Relaxed surfaces of SiCdIn2Te4 (I-42m)

Miller indices refer to the conventional cell with roughly a = 8.4 Å, c = 7.1 Å. A slab's termination, or an adsorbate's site, needn't be the most stable one. Unless it was free, the lattice is the bulk crystal's, which may come from another functional.

A (110) slab (3 Cd, 6 In, 3 Si and 12 Te atoms), relaxed in r2SCAN:
24
Lattice="6.9731 0 0 -3.4233 6.0749 0 0 0 32.4417" pbc="T T F"
In -0.946 4.245 7.683
Te 1.251 1.856 8.128
Cd 0.019 0.172 10.044
Te 0.818 5.468 10.05
Si 1.844 3.147 10.213
Te 4.366 3.502 10.401
Te 0.938 1.838 12.197
In 4.01 1.021 13.14
In -1 4.292 13.282
Te 2.902 4.837 14.187
Si 0.098 0.101 16.221
Te 2.623 0.395 16.221
Te -0.91 2.447 16.221
Cd 1.852 3.138 16.221
Te 2.902 4.837 18.255
In -1 4.292 19.16
In 4.01 1.021 19.302
Te 0.938 1.838 20.244
Te 4.366 3.502 22.04
Si 1.844 3.147 22.228
Cd 0.019 0.172 22.398
Te 0.818 5.468 22.392
Te 1.251 1.856 24.314
In -0.946 4.245 24.758

A (110) slab (3 Cd, 6 In, 3 Si and 12 Te atoms), relaxed in r2SCAN with the first 11 atoms held:
24
Lattice="6.9731 0 0 -3.4233 6.0749 0 0 0 31.4727" pbc="T T F"
Te 1.008 1.726 12.242
In 4.374 1.519 13.211
In -0.824 4.556 13.211
Te 2.783 4.763 14.18
Si 0 0 16.221
Te 2.529 0.282 16.221
Te -0.996 2.342 16.221
Cd 1.775 3.037 16.221
Te 2.783 4.763 18.262
In 4.374 1.519 19.231
In -0.824 4.556 19.231
In 5.177 2.928 7.189
In 0.009 5.948 7.189
Te 0.974 1.667 8.117
Te 4.294 3.306 10.148
Te 0.772 5.364 10.148
Si 1.752 2.999 10.167
Cd 3.542 6.062 10.249
Te 1.053 1.802 19.899
Si 1.864 3.19 21.902
Te 4.4 3.48 21.908
Te 0.872 5.542 21.908
Cd 0.102 0.175 22.205
Te 1.178 2.016 23.98

A (310) slab (4 Cd, 8 In, 4 Si and 16 Te atoms), relaxed in r2SCAN with the first 10 atoms held:
32
Lattice="7.036 0 0 -3.518 13.4624 0 0 0 26.1089" pbc="T T F"
Cd 0 0 11.708
Si 3.518 0 11.708
Te 1.999 1.826 12.621
Te 1.519 6.298 12.575
In 0 9.424 13.054
In 3.518 9.424 13.054
Te 5.517 3.559 13.488
Te 1.519 12.55 13.534
Si 0 5.385 14.401
Cd 3.518 5.385 14.401
Te -2.126 8.875 7.109
In 3.867 11.804 8.042
Te 1.988 6.213 8.177
Cd 0.014 8.219 8.793
Si 3.538 8.027 9.041
Te 5.021 0.792 9.85
Te 2.053 9.918 9.885
In 0.316 4.667 10.269
In 4.208 3.877 10.576
Te -1.872 7.263 10.848
Te -1.527 11.596 10.895
Te -2.037 11.585 15.206
Te -1.517 7.218 15.299
In 6.615 0.827 15.658
In 2.663 1.561 15.651
Te 1.921 8.959 16.149
Te 1.51 4.529 16.227
Si 3.522 10.688 17.099
Cd -0.002 10.907 17.133
Te 2.095 12.576 18.031
In -0.093 7.268 18.154
Te -1.971 9.836 18.881

A (100) slab (3 Cd, 6 In, 3 Si and 12 Te atoms), relaxed in r2SCAN:
24
Lattice="7.036 0 0 0 8.5144 0 0 0 25.7811" pbc="T T F"
Te 1.468 1.482 7.25
Te 5.568 7.032 7.25
Cd 3.518 0 8.502
Si 0 0 8.655
In 0 4.257 8.835
In 3.518 4.257 8.863
Te 5.483 1.422 10.12
Te 1.553 7.092 10.12
Te 2.003 2.828 11.425
Te 5.033 5.687 11.425
In 0 0 12.891
In 3.518 0 12.891
Cd 0 4.257 12.891
Si 3.518 4.257 12.891
Te 5.033 2.828 14.356
Te 2.003 5.687 14.356
Te 1.553 1.422 15.661
Te 5.483 7.092 15.661
In 0 4.257 16.946
In 3.518 4.257 16.918
Si 0 0 17.126
Cd 3.518 0 17.279
Te 5.568 1.482 18.531
Te 1.468 7.032 18.531

A (321) slab (5 Cd, 10 In, 5 Si and 20 Te atoms), relaxed in r2SCAN with the first 16 atoms held:
40
Lattice="6.9731 0 0 1.9013 16.3371 0 0 0 24.8913" pbc="T T F"
Te 7.853 15.389 10.739
In 4.374 6.959 10.843
Si 5.325 15.127 10.843
Te 6.207 3.97 10.985
Te 1.008 7.508 11.667
In 2.599 4.135 11.962
Cd 3.55 12.303 11.962
Te 7.752 11.657 12.219
Te 4.304 9.742 12.978
In 0.824 1.311 13.082
Si 1.775 9.48 13.082
Te 4.558 14.66 13.224
Te 4.432 1.861 13.906
Cd 6.973 6.656 14.201
In 7.924 14.825 14.201
Te 4.202 6.009 14.457
Te 6.377 2.456 7.202
Te 6.172 6.594 7.727
In 2.571 15.82 7.854
Cd 1.892 7.292 8.22
Si 7.121 4.394 8.64
Te 2.67 4.628 8.609
Te 3.243 9.601 8.598
In 8.168 11.942 8.991
In 6.161 9.486 9.298
Te 4.541 13.171 9.451
Cd 5.199 1.653 9.624
Te 2.439 0.973 10.002
In 5.836 12.069 15.142
Te 0.773 4.098 15.155
Si 5.22 3.813 15.343
Te 8.004 9.016 15.464
In 4.184 9.053 16.115
Te 2.692 12.518 16.294
Cd 3.498 1.103 16.529
Te 0.71 0.402 16.689
Si 3.78 14.604 16.786
In 2.531 5.858 17.241
Te 6.151 14.759 17.341
Te 4.542 3.438 17.731
